Relaxed crystal structures

CaAu3Ga4 (P4/mmm), relaxed in r2SCAN+rVV10:
{"group": "P4/mmm", "cell": {"a": 4.211, "c": 8.842}, "sites": [["Ca", "1a", 0, 0, 0], ["Au", "1b", 0, 0, 0.5], ["Au", "2h", 0.5, 0.5, 0.1527], ["Ga", "4i", 0, 0.5, 0.3242]]}

CsAu3Ga4 (P4/mmm), relaxed in r2SCAN+rVV10:
{"group": "P4/mmm", "cell": {"a": 4.577, "c": 8.993}, "sites": [["Cs", "1a", 0, 0, 0], ["Au", "1b", 0, 0, 0.5], ["Au", "2h", 0.5, 0.5, 0.2191], ["Ga", "4i", 0, 0.5, 0.3446]]}

RbAu3Ga4 (P4/mmm), relaxed in r2SCAN+rVV10:
{"group": "P4/mmm", "cell": {"a": 4.541, "c": 8.321}, "sites": [["Rb", "1a", 0, 0, 0], ["Au", "1b", 0, 0, 0.5], ["Au", "2h", 0.5, 0.5, 0.1798], ["Ga", "4i", 0, 0.5, 0.3308]]}

CsPt3Ga4 (R-3m), relaxed in r2SCAN+rVV10:
{"group": "R-3m", "cell": {"a": 4.242, "c": 33.561}, "sites": [["Cs", "3b", 0, 0, 0.5], ["Pt", "3a", 0, 0, 0], ["Pt", "6c", 0, 0, 0.3833], ["Ga", "6c", 0, 0, 0.0825], ["Ga", "6c", 0, 0, 0.3018]]}

CaLa3Ga4 (Pmmn), relaxed in r2SCAN+rVV10:
{"group": "Pmmn", "origin": 2, "cell": {"a": 4.532, "b": 4.24, "c": 22.592}, "sites": [["Ca", "2a", 0.25, 0.25, 0.0526], ["La", "2b", 0.25, 0.75, 0.1922], ["La", "2b", 0.25, 0.75, 0.697], ["La", "2a", 0.25, 0.25, 0.5547], ["Ga", "2a", 0.25, 0.25, 0.91], ["Ga", "2b", 0.25, 0.75, 0.8444], ["Ga", "2b", 0.25, 0.75, 0.3402], ["Ga", "2a", 0.25, 0.25, 0.4075]]}

CaLa3Ga4 (Pmmn), relaxed in PBEsol:
{"group": "Pmmn", "origin": 2, "cell": {"a": 4.444, "b": 4.191, "c": 22.538}, "sites": [["Ca", "2a", 0.25, 0.25, 0.0527], ["La", "2b", 0.25, 0.75, 0.1948], ["La", "2b", 0.25, 0.75, 0.6985], ["La", "2a", 0.25, 0.25, 0.5529], ["Ga", "2a", 0.25, 0.25, 0.9097], ["Ga", "2b", 0.25, 0.75, 0.8442], ["Ga", "2b", 0.25, 0.75, 0.3404], ["Ga", "2a", 0.25, 0.25, 0.4073]]}

BaLa3Ga4 (Pmmn), relaxed in r2SCAN+rVV10:
{"group": "Pmmn", "origin": 2, "cell": {"a": 4.617, "b": 4.29, "c": 23.641}, "sites": [["Ba", "2a", 0.25, 0.25, 0.0607], ["La", "2b", 0.25, 0.75, 0.2084], ["La", "2b", 0.25, 0.75, 0.6861], ["La", "2a", 0.25, 0.25, 0.5525], ["Ga", "2a", 0.25, 0.25, 0.8862], ["Ga", "2b", 0.25, 0.75, 0.8245], ["Ga", "2b", 0.25, 0.75, 0.3489], ["Ga", "2a", 0.25, 0.25, 0.4131]]}

KLa3Ga4 (Pmmn), relaxed in r2SCAN+rVV10:
{"group": "Pmmn", "origin": 2, "cell": {"a": 4.473, "b": 4.239, "c": 26.309}, "sites": [["K", "2a", 0.25, 0.25, 0.0687], ["La", "2a", 0.25, 0.25, 0.8122], ["La", "2b", 0.25, 0.75, 0.6811], ["La", "2a", 0.25, 0.25, 0.5473], ["Ga", "2a", 0.25, 0.25, 0.2186], ["Ga", "2b", 0.25, 0.75, 0.2719], ["Ga", "2b", 0.25, 0.75, 0.366], ["Ga", "2a", 0.25, 0.25, 0.4192]]}

NaLa3Ga4 (Pmmn), relaxed in r2SCAN+rVV10:
{"group": "Pmmn", "origin": 2, "cell": {"a": 4.473, "b": 4.232, "c": 23.16}, "sites": [["Na", "2a", 0.25, 0.25, 0.041], ["La", "2a", 0.25, 0.25, 0.8559], ["La", "2b", 0.25, 0.75, 0.7058], ["La", "2a", 0.25, 0.25, 0.5537], ["Ga", "2a", 0.25, 0.25, 0.1808], ["Ga", "2b", 0.25, 0.75, 0.2409], ["Ga", "2b", 0.25, 0.75, 0.3477], ["Ga", "2a", 0.25, 0.25, 0.4082]]}

RaLa3Ga4 (Pmmn), relaxed in r2SCAN+rVV10:
{"group": "Pmmn", "origin": 2, "cell": {"a": 4.598, "b": 4.281, "c": 24.629}, "sites": [["Ra", "2a", 0.25, 0.25, 0.0684], ["La", "2b", 0.25, 0.75, 0.2202], ["La", "2b", 0.25, 0.75, 0.6808], ["La", "2a", 0.25, 0.25, 0.5511], ["Ga", "2a", 0.25, 0.25, 0.8711], ["Ga", "2b", 0.25, 0.75, 0.8135], ["Ga", "2b", 0.25, 0.75, 0.3542], ["Ga", "2a", 0.25, 0.25, 0.4161]]}

BaLa3Ga4 (Pmmn), relaxed in r2SCAN:
{"group": "Pmmn", "origin": 2, "cell": {"a": 4.631, "b": 4.302, "c": 24.121}, "sites": [["Ba", "2a", 0.25, 0.25, 0.0644], ["La", "2b", 0.25, 0.75, 0.2118], ["La", "2b", 0.25, 0.75, 0.6847], ["La", "2a", 0.25, 0.25, 0.5531], ["Ga", "2a", 0.25, 0.25, 0.8821], ["Ga", "2b", 0.25, 0.75, 0.8216], ["Ga", "2b", 0.25, 0.75, 0.3503], ["Ga", "2a", 0.25, 0.25, 0.414]]}

BaLa3Ga4 (Pmmn), relaxed in r2SCAN+rVV10:
{"group": "Pmmn", "origin": 2, "cell": {"a": 4.491, "b": 4.253, "c": 25.345}, "sites": [["Ba", "2a", 0.25, 0.25, 0.0667], ["La", "2a", 0.25, 0.25, 0.825], ["La", "2b", 0.25, 0.75, 0.6879], ["La", "2a", 0.25, 0.25, 0.5497], ["Ga", "2a", 0.25, 0.25, 0.2082], ["Ga", "2b", 0.25, 0.75, 0.2636], ["Ga", "2b", 0.25, 0.75, 0.361], ["Ga", "2a", 0.25, 0.25, 0.4164]]}

BaLa3Ga4 (Pmmm), relaxed in r2SCAN+rVV10:
{"group": "Pmmm", "cell": {"a": 4.485, "b": 4.247, "c": 12.565}, "sites": [["Ba", "1a", 0, 0, 0], ["La", "2t", 0.5, 0.5, 0.2237], ["La", "1d", 0.5, 0, 0.5], ["Ga", "2q", 0, 0, 0.2898], ["Ga", "2r", 0, 0.5, 0.402]]}

BaLa3Ga4 (Pmm2), relaxed in r2SCAN+rVV10:
{"group": "Pmm2", "cell": {"a": 4.616, "b": 4.286, "c": 11.844}, "sites": [["Ba", "1a", 0, 0, 0], ["La", "1b", 0, 0.5, 0.2941], ["La", "1c", 0.5, 0, 0.5043], ["La", "1d", 0.5, 0.5, 0.767], ["Ga", "1d", 0.5, 0.5, 0.1046], ["Ga", "1c", 0.5, 0, 0.2287], ["Ga", "1b", 0, 0.5, 0.5741], ["Ga", "1a", 0, 0, 0.7017]]}

BaLa3Ga4 (P21/m), relaxed in r2SCAN+rVV10:
{"group": "P2_1/m", "cell": {"a": 9.319, "b": 4.297, "c": 11.582, "beta": 90.26}, "sites": [["Ba", "2e", 0.1228, 0.25, 0.1048], ["La", "2e", 0.6259, 0.25, 0.1194], ["La", "2e", 0.1266, 0.75, 0.3861], ["La", "2e", 0.621, 0.75, 0.3988], ["Ga", "2e", 0.392, 0.75, 0.187], ["Ga", "2e", 0.8583, 0.75, 0.2046], ["Ga", "2e", 0.3802, 0.25, 0.3171], ["Ga", "2e", 0.8679, 0.25, 0.333]]}
